Relaxed structures: Pm-3n Mo3Ga(111) on P63/m Ba4Ta2O9(0001)

3 cells of Mo3Ga(111) on 4 of Ba4Ta2O9(0001), with [2-1-1] along [1-210]; the film is strained by +0.4% and +0.4% in the plane and −0.2% along its normal. The learned potential PET-MAD placed the film on the substrate, for up to three pairs of terminations. DFT then relaxed up to 6 Å on each side of the interface, with the rest of the substrate held and the rest of the film rigid, and the same atoms of each slab alone.

The interface (48 Ba, 27 Ga, 81 Mo, 108 O and 24 Ta atoms), relaxed in r2SCAN+rVV10:
288
Lattice="6.0694 10.5126 0 -12.1389 0 0 0 0 50.4" pbc="T T F"
Ba -6.033 10.47 6.733
Ba 0.036 10.47 6.733
O -4.056 10.033 8.05
O 2.014 10.033 8.05
O -6.428 1.758 8.218
O -0.359 1.758 8.218
O -3.463 7.179 8.245
O 2.607 7.179 8.245
O -1.27 9.132 8.211
O 4.799 9.132 8.211
O -4.518 4.026 8.269
O 1.551 4.026 8.269
O -7.381 4.54 8.3
O -1.311 4.54 8.3
Ba -6.027 6.808 8.564
Ba 0.042 6.808 8.564
Ba -9.107 1.915 8.691
Ba -3.038 1.915 8.691
Ta -6.088 3.471 9.074
Ta -0.018 3.471 9.074
Ta -2.981 8.76 9.053
Ta 3.088 8.76 9.053
Ba -9.096 5.264 10.391
Ba -3.027 5.264 10.391
O -1.855 7.766 10.548
O 4.215 7.766 10.548
O -4.467 8.309 10.518
O 1.602 8.309 10.518
Ba -6.073 0.001 10.649
Ba -0.004 0.001 10.649
O -4.894 2.469 10.582
O 1.175 2.469 10.582
O -7.532 2.931 10.595
O -1.462 2.931 10.595
O -5.811 5 10.554
O 0.258 5 10.554
O -2.719 10.291 10.552
O 3.35 10.291 10.552
Ta -6.069 3.504 12.044
Ta 0 3.504 12.044
Ta -3.035 8.761 12.044
Ta 3.035 8.761 12.044
Ba -9.104 1.752 12.492
Ba -3.035 1.752 12.492
Ba -6.069 7.008 12.492
Ba 0 7.008 12.492
O -6.485 1.862 12.889
O -0.415 1.862 12.889
O -4.439 3.966 12.889
O 1.63 3.966 12.889
O -7.284 4.685 12.889
O -1.214 4.685 12.889
O -3.45 7.118 12.889
O 2.619 7.118 12.889
O -1.405 9.222 12.889
O 4.665 9.222 12.889
O -4.249 9.941 12.889
O 1.82 9.941 12.889
Ba -6.069 0 14.663
Ba 0 0 14.663
Ba -3.035 5.256 14.663
Ba 3.035 5.256 14.663
O -7.89 0.571 16.437
O -1.82 0.571 16.437
O -10.734 1.291 16.437
O -4.665 1.291 16.437
O -8.689 3.394 16.437
O -2.619 3.394 16.437
O -4.855 5.827 16.437
O 1.215 5.827 16.437
O -7.7 6.547 16.437
O -1.63 6.547 16.437
O -5.654 8.651 16.437
O 0.416 8.651 16.437
Ba -6.069 3.504 16.834
Ba 0 3.504 16.834
Ba -3.035 8.761 16.834
Ba 3.035 8.761 16.834
Ta -9.104 1.752 17.281
Ta -3.035 1.752 17.281
Ta -6.069 7.008 17.281
Ta 0 7.008 17.281
Ba -6.069 0 18.767
Ba 0 0 18.767
O -9.394 0.235 18.767
O -3.325 0.235 18.767
O -7.645 2.26 18.767
O -1.576 2.26 18.767
O -10.273 2.762 18.767
O -4.204 2.762 18.767
Ba -3.035 5.256 18.767
Ba 3.035 5.256 18.767
O -6.359 5.491 18.767
O -0.29 5.491 18.767
O -4.61 7.516 18.767
O 1.459 7.516 18.767
O -7.239 8.018 18.767
O -1.169 8.018 18.767
Ta -9.104 1.752 20.253
Ta -3.035 1.752 20.253
Ta -6.069 7.008 20.253
Ta 0 7.008 20.253
Ba -6.069 3.504 20.701
Ba 0 3.504 20.701
Ba -3.035 8.761 20.701
Ba 3.035 8.761 20.701
O -7.89 0.571 21.097
O -1.82 0.571 21.097
O -10.734 1.291 21.097
O -4.665 1.291 21.097
O -8.689 3.394 21.097
O -2.619 3.394 21.097
O -4.855 5.827 21.097
O 1.215 5.827 21.097
O -7.7 6.547 21.097
O -1.63 6.547 21.097
O -5.654 8.651 21.097
O 0.416 8.651 21.097
Ba -6.069 0 22.872
Ba 0 0 22.872
Ba -3.035 5.256 22.872
Ba 3.035 5.256 22.872
O -6.485 1.862 24.646
O -0.415 1.862 24.646
O -4.439 3.966 24.646
O 1.63 3.966 24.646
O -7.284 4.685 24.646
O -1.214 4.685 24.646
O -3.45 7.118 24.646
O 2.619 7.118 24.646
O -1.405 9.222 24.646
O 4.665 9.222 24.646
O -4.249 9.941 24.646
O 1.82 9.941 24.646
Ba -9.104 1.752 25.042
Ba -3.035 1.752 25.042
Ba -6.069 7.008 25.042
Ba 0 7.008 25.042
Ta 3.039 8.763 25.448
Ta -6.043 3.494 25.506
Ta -0.003 3.488 25.536
Ta -3.04 8.777 25.512
Ba -9.051 5.329 26.671
Ba -3.074 5.292 26.736
O 4.254 7.833 26.829
Ba 0.033 10.492 26.792
O -4.971 2.394 26.87
O -5.842 5.042 26.925
O -4.434 8.111 26.934
O 1.556 8.311 26.883
O 1.17 2.441 27.023
O -2.671 10.165 26.999
O 3.238 10.314 26.952
O -1.354 3.055 27.111
O 0.425 4.93 27.097
O -1.845 7.69 27.08
Ba -6.018 10.466 27.061
O -7.471 3.034 27.193
Ta 3.12 8.818 28.367
Ta 0.193 3.407 28.546
Ta -5.962 3.573 28.474
Ta -3.1 8.597 28.529
O -4.16 3.985 28.702
Ba -6.137 7.15 28.748
O 2.875 7.029 28.851
Ba -3.214 1.527 29.023
Ba 0.147 7.335 29
O 4.695 9.396 29.113
O -4.407 9.758 29.081
Ba -8.605 1.202 29.327
O -3.574 7.022 29.54
O 1.796 9.615 29.504
O -6.005 2.049 29.638
O -10.444 2.851 29.647
O -0.969 2.425 29.725
O -6.737 4.805 29.709
O -1.655 9.149 29.689
O 0.053 4.94 29.779
Ba 2.907 5.101 30.175
Ba -2.59 4.648 30.365
Mo 1.499 9.883 31.55
Mo -4.305 6.843 31.577
Mo -5.849 1.459 31.677
Mo -0.966 9.351 31.719
Mo -10.486 2.773 31.808
Mo -6.542 5.634 31.785
Mo -0.745 2.207 31.874
Mo -5.888 8.61 31.948
Mo 0.234 4.978 32
Ga 4.255 10.35 32.433
Ga -7.738 3.28 32.525
Ga -1.62 6.891 32.554
Mo -8.148 0.618 33.114
Mo -3.751 1.702 33.091
Mo 4.057 7.555 33.13
Mo 1.003 7.764 33.113
Mo -11.161 0.757 33.238
Mo -4.999 4.34 33.214
Mo -3.701 8.744 33.215
Mo -1.948 4.082 33.291
Mo 2.332 5.102 33.304
Ga -5.616 6.876 34.007
Ga 0.413 10.359 33.95
Ga 0.445 3.312 34.103
Mo 2.96 9.417 34.538
Mo -1.637 1.546 34.601
Mo -9.168 2.434 34.608
Mo -6.123 2.491 34.576
Mo -7.653 5.086 34.588
Mo -3.1 5.959 34.587
Mo -0.061 6.051 34.629
Mo -1.613 8.612 34.608
Mo -6.18 9.532 34.613
Ga -3.622 3.333 35.329
Ga 2.462 6.877 35.32
Ga -3.607 10.377 35.338
Mo -7.153 0.732 36.014
Mo -4.118 0.704 35.993
Mo -1.118 4.238 36.036
Mo 1.984 4.236 36.047
Mo -5.645 5.078 36.029
Mo -7.172 7.729 36.02
Mo -4.096 7.75 36.031
Mo 0.419 8.604 36.02
Mo 0.401 1.547 36.063
Ga -7.655 3.342 36.735
Ga -1.602 6.855 36.746
Ga 4.442 10.338 36.747
Mo -9.687 1.598 37.442
Mo -5.136 2.473 37.441
Mo -2.098 2.472 37.442
Mo -3.618 5.102 37.442
Mo -8.168 5.976 37.442
Mo 0.934 5.978 37.441
Mo 2.451 8.607 37.442
Mo -5.136 9.482 37.441
Mo -2.098 9.48 37.442
Ga 0.429 3.35 38.152
Ga -5.64 6.854 38.152
Ga 0.429 10.358 38.152
Mo -3.139 0.728 38.852
Mo -0.057 0.742 38.851
Mo -7.656 1.57 38.852
Mo -9.209 4.232 38.852
Mo -6.126 4.247 38.851
Mo -1.586 5.074 38.852
Mo -3.139 7.737 38.852
Mo -0.057 7.751 38.851
Mo 4.483 8.578 38.852
Ga -3.617 3.35 39.594
Ga 2.453 6.854 39.594
Ga -3.617 10.359 39.594
Mo -5.641 1.582 40.282
Mo -10.205 2.482 40.285
Mo -1.074 2.482 40.283
Mo 0.428 5.087 40.282
Mo -7.143 5.986 40.283
Mo -4.135 5.986 40.285
Mo -5.641 8.591 40.282
Mo -1.074 9.49 40.283
Mo 1.934 9.49 40.285
Ga -7.664 3.352 40.853
Ga -1.594 6.856 40.853
Ga 4.475 10.361 40.853
Mo -11.271 0.659 41.734
Mo -8.191 0.812 41.73
Mo -3.53 1.577 41.731
Mo -5.201 4.163 41.734
Mo -2.121 4.316 41.73
Mo 2.539 5.081 41.731
Mo 0.868 7.667 41.734
Mo 3.948 7.82 41.73
Mo -3.53 8.585 41.731
Ga 0.431 3.356 42.397
Ga -5.639 6.86 42.397
Ga 0.431 10.364 42.397
Mo -1.482 1.522 42.958
Mo -6.278 2.426 42.961
Mo -9.161 2.61 42.958
Mo -7.551 5.026 42.958
Mo -0.209 5.93 42.961
Mo -3.091 6.114 42.958
Mo -1.482 8.53 42.958
Mo -6.278 9.434 42.961
Mo 2.978 9.618 42.958
Ga -3.618 3.351 43.742
Ga 2.451 6.856 43.742
Ga -3.618 10.36 43.742

The strained slab of Pm-3n Mo3Ga(111) alone (27 Ga and 81 Mo atoms), relaxed in r2SCAN+rVV10:
108
Lattice="6.0694 10.5126 0 -12.1389 0 0 0 0 25.6" pbc="T T F"
Mo -5.883 1.498 6.923
Mo -0.938 2.368 6.926
Mo -10.219 2.714 6.93
Mo 0.186 5.002 6.923
Mo -7.007 5.872 6.926
Mo -4.149 6.219 6.93
Mo -5.883 8.506 6.923
Mo -0.938 9.376 6.926
Mo 1.92 9.723 6.93
Ga -7.701 3.363 7.375
Ga -1.631 6.867 7.375
Ga 4.438 10.372 7.375
Mo -8.16 0.643 8.062
Mo -11.192 0.824 8.061
Mo -3.767 1.616 8.056
Mo -2.091 4.147 8.062
Mo -5.123 4.328 8.061
Mo 2.303 5.12 8.056
Mo 3.979 7.651 8.062
Mo 0.947 7.832 8.061
Mo -3.767 8.625 8.056
Ga 0.389 3.364 9.007
Ga -5.681 6.868 9.007
Ga 0.389 10.372 9.007
Mo -1.656 1.593 9.538
Mo -9.196 2.48 9.531
Mo -6.192 2.515 9.54
Mo -7.725 5.097 9.538
Mo -3.126 5.984 9.531
Mo -0.122 6.019 9.54
Mo -1.656 8.601 9.538
Mo -6.192 9.523 9.54
Mo 2.943 9.488 9.531
Ga -3.658 3.365 10.217
Ga 2.412 6.869 10.217
Ga -3.657 10.373 10.217
Mo -7.23 0.757 10.97
Mo -4.129 0.752 10.971
Mo 0.383 1.574 10.97
Mo -1.161 4.261 10.97
Mo 1.94 4.256 10.971
Mo -5.686 5.078 10.97
Mo -7.23 7.765 10.97
Mo -4.129 7.761 10.971
Mo 0.383 8.582 10.97
Ga -7.705 3.362 11.69
Ga -1.636 6.867 11.69
Ga 4.433 10.371 11.69
Mo -9.728 1.611 12.377
Mo -5.176 2.486 12.376
Mo -2.139 2.485 12.377
Mo -3.658 5.115 12.377
Mo -8.208 5.989 12.377
Mo 0.894 5.99 12.376
Mo 2.411 8.619 12.377
Mo -5.176 9.495 12.376
Mo -2.139 9.493 12.377
Ga 0.389 3.362 13.087
Ga -5.681 6.867 13.087
Ga 0.389 10.371 13.087
Mo -3.18 0.741 13.786
Mo -0.097 0.755 13.786
Mo -7.696 1.583 13.786
Mo -9.249 4.245 13.786
Mo -6.167 4.259 13.786
Mo -1.627 5.087 13.786
Mo -3.18 7.749 13.786
Mo -0.097 7.764 13.786
Mo 4.443 8.591 13.786
Ga -3.657 3.363 14.529
Ga 2.412 6.867 14.529
Ga -3.657 10.371 14.529
Mo -5.682 1.595 15.216
Mo -10.245 2.494 15.22
Mo -1.114 2.495 15.217
Mo 0.388 5.099 15.216
Mo -7.184 5.999 15.217
Mo -4.176 5.998 15.22
Mo -5.682 8.604 15.216
Mo -1.114 9.503 15.217
Mo 1.894 9.503 15.22
Ga -7.704 3.365 15.788
Ga -1.635 6.869 15.788
Ga 4.435 10.373 15.788
Mo -11.311 0.671 16.668
Mo -8.231 0.825 16.664
Mo -3.57 1.589 16.666
Mo -5.242 4.176 16.668
Mo -2.162 4.329 16.664
Mo 2.499 5.093 16.666
Mo 0.828 7.68 16.668
Mo 3.908 7.833 16.664
Mo -3.571 8.598 16.666
Ga 0.39 3.369 17.332
Ga -5.679 6.873 17.332
Ga 0.39 10.377 17.332
Mo -1.522 1.534 17.892
Mo -6.319 2.438 17.895
Mo -9.201 2.623 17.893
Mo -7.592 5.039 17.892
Mo -0.249 5.943 17.895
Mo -3.131 6.127 17.893
Mo -1.522 8.543 17.892
Mo -6.318 9.447 17.895
Mo 2.938 9.631 17.893
Ga -3.659 3.364 18.677
Ga 2.411 6.868 18.677
Ga -3.659 10.373 18.677

The interface (48 Ba, 27 Ga, 81 Mo, 108 O and 24 Ta atoms), relaxed in r2SCAN+rVV10:
288
Lattice="6.0694 10.5126 0 -12.1389 0 0 0 0 51.2" pbc="T T F"
Ba -6.033 10.47 6.705
Ba 0.036 10.47 6.705
O -4.056 10.033 8.021
O 2.014 10.033 8.021
O -6.428 1.758 8.189
O -0.359 1.758 8.189
O -4.518 4.026 8.24
O 1.551 4.026 8.24
O -3.463 7.179 8.216
O 2.607 7.179 8.216
O -1.27 9.132 8.183
O 4.799 9.132 8.183
O -7.381 4.54 8.271
O -1.311 4.54 8.271
Ba -6.027 6.808 8.535
Ba 0.042 6.808 8.535
Ba -9.107 1.915 8.662
Ba -3.038 1.915 8.662
Ta -6.088 3.471 9.046
Ta -0.018 3.471 9.046
Ta -2.981 8.76 9.024
Ta 3.088 8.76 9.024
Ba -9.096 5.264 10.363
Ba -3.027 5.264 10.363
O -5.811 5 10.525
O 0.258 5 10.525
O -1.855 7.766 10.519
O 4.215 7.766 10.519
O -4.467 8.309 10.489
O 1.602 8.309 10.489
O -2.719 10.291 10.523
O 3.35 10.291 10.523
Ba -6.073 0.001 10.62
Ba -0.004 0.001 10.62
O -4.894 2.469 10.553
O 1.175 2.469 10.553
O -7.532 2.931 10.566
O -1.462 2.931 10.566
Ta -6.069 3.504 12.016
Ta 0 3.504 12.016
Ta -3.035 8.761 12.016
Ta 3.035 8.761 12.016
Ba -9.104 1.752 12.463
Ba -3.035 1.752 12.463
Ba -6.069 7.008 12.463
Ba 0 7.008 12.463
O -6.485 1.862 12.86
O -0.415 1.862 12.86
O -4.439 3.966 12.86
O 1.63 3.966 12.86
O -7.284 4.685 12.86
O -1.214 4.685 12.86
O -3.45 7.118 12.86
O 2.619 7.118 12.86
O -1.405 9.222 12.86
O 4.665 9.222 12.86
O -4.249 9.941 12.86
O 1.82 9.941 12.86
Ba -6.069 0 14.634
Ba 0 0 14.634
Ba -3.035 5.256 14.634
Ba 3.035 5.256 14.634
O -7.89 0.571 16.408
O -1.82 0.571 16.408
O -10.734 1.291 16.408
O -4.665 1.291 16.408
O -8.689 3.394 16.408
O -2.619 3.394 16.408
O -4.855 5.827 16.408
O 1.215 5.827 16.408
O -7.7 6.547 16.408
O -1.63 6.547 16.408
O -5.654 8.651 16.408
O 0.416 8.651 16.408
Ba -6.069 3.504 16.805
Ba 0 3.504 16.805
Ba -3.035 8.761 16.805
Ba 3.035 8.761 16.805
Ta -9.104 1.752 17.253
Ta -3.035 1.752 17.253
Ta -6.069 7.008 17.253
Ta 0 7.008 17.253
Ba -6.069 0 18.738
Ba 0 0 18.738
O -9.394 0.235 18.738
O -3.325 0.235 18.738
O -7.645 2.26 18.738
O -1.576 2.26 18.738
O -10.273 2.762 18.738
O -4.204 2.762 18.738
Ba -3.035 5.256 18.738
Ba 3.035 5.256 18.738
O -6.359 5.491 18.738
O -0.29 5.491 18.738
O -4.61 7.516 18.738
O 1.459 7.516 18.738
O -7.239 8.018 18.738
O -1.169 8.018 18.738
Ta -9.104 1.752 20.224
Ta -3.035 1.752 20.224
Ta -6.069 7.008 20.224
Ta 0 7.008 20.224
Ba -6.069 3.504 20.672
Ba 0 3.504 20.672
Ba -3.035 8.761 20.672
Ba 3.035 8.761 20.672
O -7.89 0.571 21.069
O -1.82 0.571 21.069
O -10.734 1.291 21.069
O -4.665 1.291 21.069
O -8.689 3.394 21.069
O -2.619 3.394 21.069
O -4.855 5.827 21.069
O 1.215 5.827 21.069
O -7.7 6.547 21.069
O -1.63 6.547 21.069
O -5.654 8.651 21.069
O 0.416 8.651 21.069
Ba -6.069 0 22.843
Ba 0 0 22.843
Ba -3.035 5.256 22.843
Ba 3.035 5.256 22.843
O -6.485 1.862 24.617
O -0.415 1.862 24.617
O -4.439 3.966 24.617
O 1.63 3.966 24.617
O -7.284 4.685 24.617
O -1.214 4.685 24.617
O -3.45 7.118 24.617
O 2.619 7.118 24.617
O -1.405 9.222 24.617
O 4.665 9.222 24.617
O -4.249 9.941 24.617
O 1.82 9.941 24.617
Ba -9.104 1.752 25.014
Ba -3.035 1.752 25.014
Ba -6.069 7.008 25.014
Ba 0 7.008 25.014
Ta -6.03 3.498 25.477
Ta 0.007 3.517 25.457
Ta -3.041 8.771 25.457
Ta 3.036 8.768 25.458
O 0.343 5.068 26.85
O -5.738 5.026 26.907
Ba -2.993 5.332 26.88
Ba 3.016 5.349 26.869
O -4.478 8.233 26.919
O 1.575 8.26 26.91
O -2.795 10.33 26.896
O 3.294 10.351 26.897
Ba -0.015 10.505 26.916
Ba 0.008 0.061 26.978
O -5.029 2.486 26.997
O 1.147 2.499 26.954
O -1.437 3.049 26.986
O -1.842 7.825 26.955
O 4.202 7.849 26.988
O -7.527 3.002 27.206
Ta 0.067 3.593 28.407
Ta -3.019 8.864 28.43
Ta 2.981 8.895 28.432
Ta -6.131 3.748 28.463
Ba -2.932 1.658 28.922
Ba -0.027 7.346 28.925
Ba -6.008 7.523 28.993
Ba -9.153 1.641 29.057
O -4.366 3.915 29.125
O 1.785 4.032 29.119
O -7.104 5.22 29.12
O 1.648 10.005 29.117
O -1.067 4.947 29.159
O -1.497 9.583 29.211
O -4.398 9.893 29.163
O -3.292 7.193 29.34
O 2.592 7.257 29.344
O 4.506 9.543 29.297
O -0.388 2.123 29.425
O -6.757 2.712 30.127
Ba -2.918 5.107 30.626
Ba -9.017 5.337 30.651
Ga -6.509 2.785 31.996
Ga -6.495 9.712 32.261
Ga -0.291 6.31 32.402
Mo 0.127 10.464 33.03
Mo -2.978 0.254 33.107
Mo -10.431 1.041 33.085
Mo 0.12 3.521 33.084
Mo -6.042 7.073 33.148
Mo 1.685 8.113 33.078
Mo -4.37 4.533 33.198
Mo -3.02 7.327 33.168
Mo -9.081 3.764 33.254
Ga -2.395 2.808 33.584
Ga -2.404 9.831 33.604
Ga 3.596 6.342 33.743
Mo -5.025 1.838 34.188
Mo -6.471 4.545 34.246
Mo -0.344 1.037 34.262
Mo -8.023 1.923 34.264
Mo -1.976 5.487 34.324
Mo -4.979 8.855 34.32
Mo 4.07 8.968 34.3
Mo 1.086 5.31 34.376
Mo -0.327 8.071 34.361
Ga -10.542 2.743 35.186
Ga -4.469 6.288 35.179
Ga 1.612 9.826 35.158
Mo -2.456 1.066 35.741
Mo -3.949 3.655 35.732
Mo -10.007 0.159 35.774
Mo -6.992 0.16 35.77
Mo -0.926 3.645 35.764
Mo -8.514 4.518 35.796
Mo -6.985 7.162 35.781
Mo 2.098 7.184 35.812
Mo -2.454 8.072 35.763
Ga -6.465 2.785 36.43
Ga 5.648 9.81 36.445
Ga -0.43 6.293 36.471
Mo -4.458 1.054 37.194
Mo -8.981 1.894 37.204
Mo 0.07 1.901 37.208
Mo 1.609 4.557 37.214
Mo -5.995 5.405 37.214
Mo -2.924 5.395 37.195
Mo -4.464 8.069 37.202
Mo 0.082 8.921 37.205
Mo 3.144 8.915 37.203
Ga -2.436 2.785 37.909
Ga -8.505 6.289 37.909
Ga -2.436 9.793 37.909
Mo -11.034 0.158 38.62
Mo -1.93 0.158 38.619
Mo -6.482 1.031 38.62
Mo -8 3.662 38.619
Mo -4.964 3.662 38.62
Mo -0.413 4.535 38.62
Mo -1.93 7.166 38.619
Mo 1.105 7.167 38.62
Mo -6.482 8.039 38.62
Ga -10.528 2.785 39.33
Ga -4.459 6.29 39.33
Ga 1.611 9.794 39.33
Mo -8.502 1.07 40.016
Mo -3.986 1.893 40.015
Mo -0.888 1.889 40.016
Mo -2.433 4.574 40.016
Mo -6.958 5.393 40.016
Mo 2.083 5.397 40.015
Mo 3.637 8.078 40.016
Mo -3.986 8.902 40.015
Mo -0.888 8.897 40.016
Ga -6.48 2.785 40.775
Ga -0.411 6.29 40.775
Ga -6.48 9.794 40.775
Mo -2.942 0.144 41.475
Mo -5.963 0.161 41.477
Mo -10.539 1.04 41.479
Mo -9.011 3.649 41.475
Mo 0.106 3.665 41.477
Mo -4.469 4.545 41.479
Mo -5.963 7.169 41.477
Mo -2.942 7.153 41.475
Mo 1.6 8.049 41.479
Ga -2.435 2.786 41.976
Ga -8.504 6.29 41.976
Ga -2.435 9.795 41.976
Mo -0.496 1.048 42.909
Mo -7.966 1.833 42.907
Mo -4.911 1.976 42.907
Mo -6.566 4.552 42.909
Mo -1.896 5.337 42.907
Mo 1.158 5.48 42.907
Mo -0.496 8.056 42.909
Mo 4.173 8.842 42.907
Mo -4.911 8.984 42.907
Ga -10.519 2.79 43.578
Ga -4.45 6.294 43.578
Ga 1.62 9.799 43.578
Mo -9.824 0.27 44.069
Mo -2.632 1.161 44.077
Mo -0.914 3.426 44.068
Mo -3.754 3.774 44.069
Mo -8.702 4.665 44.077
Mo -6.984 6.93 44.068
Mo 2.315 7.278 44.069
Mo -2.632 8.169 44.077
Mo -0.914 10.434 44.068

The strained slab of Pm-3n Mo3Ga(111) alone (27 Ga and 81 Mo atoms), relaxed in r2SCAN+rVV10:
108
Lattice="6.0694 10.5126 0 -12.1389 0 0 0 0 25.6" pbc="T T F"
Ga -6.444 2.831 6.95
Ga -0.375 6.336 6.95
Ga -6.444 9.839 6.95
Mo -5.969 0.097 7.72
Mo -2.977 0.274 7.72
Mo -10.367 1.113 7.725
Mo 0.101 3.602 7.719
Mo -9.047 3.777 7.719
Mo -4.297 4.617 7.725
Mo -5.969 7.106 7.719
Mo -2.977 7.282 7.72
Mo 1.772 8.121 7.725
Ga -2.391 2.829 8.225
Ga -8.461 6.333 8.224
Ga -2.392 9.837 8.224
Mo -0.285 1.115 8.919
Mo -4.927 1.879 8.916
Mo -8.017 2.01 8.924
Mo -6.355 4.619 8.919
Mo 1.142 5.384 8.916
Mo -1.948 5.514 8.924
Mo -0.285 8.124 8.919
Mo -4.927 8.888 8.917
Mo 4.122 9.019 8.924
Ga -10.483 2.839 9.776
Ga -4.414 6.343 9.776
Ga 1.656 9.847 9.776
Mo -9.966 0.212 10.377
Mo -6.945 0.2 10.374
Mo -2.393 1.091 10.376
Mo -3.897 3.716 10.377
Mo -0.876 3.704 10.374
Mo -8.463 4.595 10.376
Mo -6.945 7.208 10.374
Mo 2.173 7.22 10.376
Mo -2.393 8.099 10.376
Ga -6.433 2.836 11.054
Ga -0.363 6.341 11.054
Ga -6.433 9.845 11.054
Mo -4.411 1.103 11.807
Mo -8.944 1.95 11.809
Mo 0.124 1.952 11.81
Mo 1.658 4.608 11.807
Mo -5.945 5.457 11.809
Mo -2.874 5.454 11.809
Mo -4.411 8.112 11.807
Mo 0.124 8.961 11.81
Mo 3.195 8.958 11.809
Ga -2.387 2.836 12.515
Ga -8.457 6.34 12.515
Ga -2.387 9.844 12.515
Mo -10.986 0.209 13.226
Mo -1.882 0.209 13.225
Mo -6.434 1.082 13.226
Mo -7.952 3.713 13.225
Mo -4.916 3.713 13.226
Mo -0.365 4.586 13.226
Mo -1.882 7.217 13.225
Mo 1.153 7.218 13.226
Mo -6.434 8.09 13.226
Ga -10.48 2.836 13.936
Ga -4.41 6.34 13.936
Ga 1.659 9.845 13.936
Mo -8.454 1.121 14.622
Mo -3.938 1.944 14.62
Mo -0.84 1.94 14.621
Mo -2.385 4.625 14.622
Mo -6.909 5.444 14.621
Mo 2.132 5.448 14.62
Mo 3.685 8.129 14.622
Mo -0.84 8.948 14.621
Mo -3.938 8.953 14.62
Ga -6.432 2.836 15.381
Ga -0.362 6.34 15.381
Ga -6.432 9.845 15.381
Mo -5.915 0.212 16.082
Mo -2.893 0.195 16.081
Mo -10.491 1.091 16.084
Mo -8.963 3.699 16.081
Mo 0.155 3.716 16.082
Mo -4.421 4.596 16.084
Mo -5.915 7.22 16.082
Mo -2.893 7.204 16.081
Mo 1.648 8.1 16.084
Ga -2.387 2.837 16.581
Ga -8.456 6.341 16.581
Ga -2.387 9.845 16.581
Mo -0.448 1.098 17.514
Mo -7.918 1.884 17.513
Mo -4.863 2.027 17.513
Mo -6.518 4.603 17.514
Mo -1.848 5.388 17.513
Mo 1.206 5.531 17.513
Mo -0.448 8.107 17.514
Mo 4.221 8.892 17.513
Mo -4.863 9.035 17.513
Ga -10.471 2.841 18.183
Ga -4.402 6.345 18.183
Ga 1.668 9.849 18.183
Mo -9.775 0.321 18.674
Mo -2.584 1.212 18.683
Mo -0.866 3.477 18.674
Mo -3.706 3.825 18.674
Mo -8.653 4.716 18.683
Mo -6.936 6.981 18.674
Mo 2.364 7.329 18.674
Mo -2.584 8.22 18.683
Mo -0.866 10.485 18.674
